Relaxed surfaces of FeMgIr2 (Fm-3m)

Miller indices refer to the conventional cell with roughly a = 6.1 Å. A slab's termination, or an adsorbate's site, needn't be the most stable one. Unless it was free, the lattice is the bulk crystal's, which may come from another functional.

A (110) slab (5 Fe, 10 Ir and 5 Mg atoms, net moment 21.5 μB), relaxed in r2SCAN:
20
Lattice="4.2887 0 0 0 6.0652 0 0 0 22.8975" pbc="T T F"
Mg 0 3.033 6.793
Fe 0 0 7.256
Ir 2.144 1.444 7.284
Ir 2.144 4.621 7.284
Ir 0 1.557 9.281
Fe 2.144 3.033 9.257
Ir 0 4.508 9.281
Mg 2.144 0 9.392
Fe 0 0 11.449
Ir 2.144 1.55 11.449
Mg 0 3.033 11.449
Ir 2.144 4.515 11.449
Mg 2.144 0 13.505
Ir 0 1.557 13.616
Fe 2.144 3.033 13.64
Ir 0 4.508 13.616
Fe 0 0 15.641
Ir 2.144 1.444 15.614
Ir 2.144 4.621 15.614
Mg 0 3.033 16.105

A (331) slab (16 Fe, 32 Ir and 16 Mg atoms, net moment 70.2 μB), relaxed in r2SCAN:
64
Lattice="8.5775 0 0 2.1444 9.3471 0 0 0 25.4516" pbc="T T F"
Mg 4.295 2.981 7.106
Ir 2.152 1.397 7.714
Ir 6.43 1.387 7.72
Fe 4.283 0.033 7.982
Fe 2.151 9.311 8.001
Mg 2.128 6.307 8.158
Mg 6.45 6.298 8.176
Ir 4.302 7.92 8.327
Ir 8.567 7.959 8.327
Ir 4.285 4.925 8.936
Ir 8.58 4.885 8.995
Fe 2.167 3.477 9.227
Fe 6.409 3.478 9.234
Ir 8.576 2.072 9.451
Ir 4.288 1.994 9.615
Mg 2.119 0.503 10.053
Mg 6.456 0.511 10.064
Ir 2.142 8.29 10.292
Ir 6.433 8.312 10.288
Fe 4.294 6.872 10.609
Fe 8.571 6.858 10.594
Ir 2.141 5.444 10.937
Ir 6.435 5.442 10.947
Mg 4.287 3.962 11.35
Mg 8.578 3.931 11.359
Ir 2.151 2.49 11.685
Ir 6.425 2.497 11.691
Fe 4.288 0.958 12.041
Fe 8.578 0.973 12.008
Ir 4.282 8.83 12.401
Ir 8.584 8.832 12.4
Mg 2.142 7.372 12.732
Mg 6.435 7.386 12.72
Ir 4.295 5.929 13.05
Ir 8.571 5.927 13.051
Fe 6.432 4.438 13.443
Fe 2.145 4.454 13.411
Ir 4.282 2.922 13.767
Ir 8.585 2.914 13.761
Mg 2.146 1.449 14.102
Mg 6.432 1.48 14.092
Ir 2.143 9.316 14.505
Ir 6.436 9.314 14.514
Fe 4.284 7.887 14.843
Fe 8.584 7.901 14.858
Ir 2.145 6.447 15.163
Ir 6.436 6.469 15.16
Mg 4.314 4.908 15.399
Mg 8.554 4.901 15.388
Ir 2.145 3.418 15.837
Ir 6.435 3.339 16
Fe 4.266 1.934 16.225
Fe 8.601 1.933 16.218
Ir 2.148 0.487 16.515
Ir 6.43 0.526 16.457
Ir 4.275 6.839 17.125
Ir 8.588 6.8 17.124
Mg 2.127 8.46 17.275
Mg 6.449 8.451 17.293
Fe 2.15 5.378 17.469
Fe 6.426 5.447 17.45
Ir 4.281 4.015 17.738
Ir 8.581 4.025 17.732
Mg 2.138 2.43 18.346

A (210) slab (16 Fe, 32 Ir and 16 Mg atoms, net moment 70.9 μB), relaxed in r2SCAN:
64
Lattice="6.0652 0 0 0 13.5622 0 0 0 25.1698" pbc="T T F"
Mg 3.033 4.067 7.052
Fe 0 3.837 7.353
Ir 1.559 2.034 7.999
Ir 4.507 2.034 7.999
Ir 1.652 9.008 8.095
Ir 4.414 9.008 8.095
Mg 3.033 13.331 8.114
Mg 0 6.888 8.198
Fe 0 0.009 8.548
Fe 3.033 6.865 8.607
Ir 1.508 4.836 9.102
Ir 4.557 4.836 9.102
Ir 1.434 11.462 9.153
Ir 4.631 11.462 9.153
Fe 3.033 2.765 9.902
Mg 0 2.746 9.952
Fe 0 9.473 9.954
Mg 3.033 9.543 10.118
Ir 1.565 0.641 10.471
Ir 4.5 0.641 10.471
Ir 1.486 7.442 10.539
Ir 4.58 7.442 10.539
Fe 3.033 12.175 11.074
Fe 0 5.421 11.192
Mg 3.033 5.408 11.192
Mg 0 12.204 11.169
Ir 1.519 3.402 11.956
Ir 4.546 3.402 11.956
Ir 1.478 10.195 12.031
Ir 4.587 10.195 12.031
Fe 0 1.342 12.538
Mg 3.033 1.364 12.548
Mg 0 8.129 12.622
Fe 3.033 8.152 12.631
Ir 1.555 12.861 13.139
Ir 4.51 12.861 13.139
Ir 1.514 6.092 13.214
Ir 4.552 6.092 13.214
Mg 0 4.085 13.978
Fe 3.033 4.073 13.978
Mg 3.033 10.852 14.001
Fe 0 10.881 14.096
Ir 1.547 2.052 14.631
Ir 4.518 2.052 14.631
Ir 1.468 8.852 14.699
Ir 4.597 8.852 14.699
Mg 0 13.513 15.052
Fe 3.033 0.021 15.216
Mg 3.033 6.747 15.217
Fe 0 6.729 15.268
Ir 1.599 11.593 16.017
Ir 4.467 11.593 16.017
Ir 1.524 4.658 16.068
Ir 4.541 4.658 16.068
Fe 0 2.628 16.562
Fe 3.033 9.484 16.622
Mg 3.033 2.605 16.972
Ir 1.381 0.486 17.075
Ir 4.684 0.486 17.075
Mg 0 9.725 17.056
Ir 1.474 7.46 17.171
Ir 4.591 7.46 17.171
Fe 3.033 5.657 17.817
Mg 0 5.427 18.117

A (311) slab (12 Fe, 24 Ir and 12 Mg atoms, net moment 52.2 μB), relaxed in r2SCAN:
48
Lattice="7.4283 0 0 2.4761 8.2123 0 0 0 25.2924" pbc="T T F"
Mg 2.698 3.872 6.952
Ir 3.511 8.114 7.602
Ir 7.628 4.442 7.93
Fe 5.14 5.123 8.147
Fe 3.403 1.053 8.244
Ir 1.245 2.188 8.389
Ir 2.703 5.941 8.547
Mg 6.061 2.352 8.596
Mg 7.623 6.934 8.662
Ir 3.745 3.343 9.349
Ir 5.061 7.262 9.462
Fe 7.431 0.027 9.88
Fe 1.326 4.177 10.072
Ir 4.904 0.739 10.312
Ir 6.271 4.84 10.334
Mg 2.409 1.499 10.756
Mg 3.735 5.533 10.899
Ir 7.379 2.247 11.212
Ir 8.658 6.409 11.241
Fe 4.985 3.002 11.699
Fe 6.208 7.059 11.751
Ir 3.686 7.853 12.144
Ir 2.51 3.695 12.26
Mg 6.161 0.397 12.636
Mg 7.457 4.456 12.657
Ir 3.68 1.157 13.033
Ir 4.981 5.212 13.148
Fe 2.458 6.006 13.542
Fe 1.205 1.851 13.594
Ir 6.24 2.605 14.08
Ir 7.437 6.656 14.051
Mg 4.931 7.532 14.394
Mg 3.781 3.354 14.536
Ir 7.348 0.013 14.958
Ir 1.286 4.114 14.981
Fe 4.865 0.676 15.221
Fe 6.188 4.825 15.412
Ir 3.605 5.803 15.83
Ir 2.445 1.51 15.943
Mg 8.472 6.131 16.63
Mg 7.558 2.5 16.697
Ir 5.963 7.124 16.745
Ir 4.945 2.665 16.903
Fe 2.788 3.799 17.048
Fe 3.526 7.942 17.146
Ir 5.99 0.411 17.363
Ir 5.155 4.951 17.69
Mg 3.492 0.98 18.34
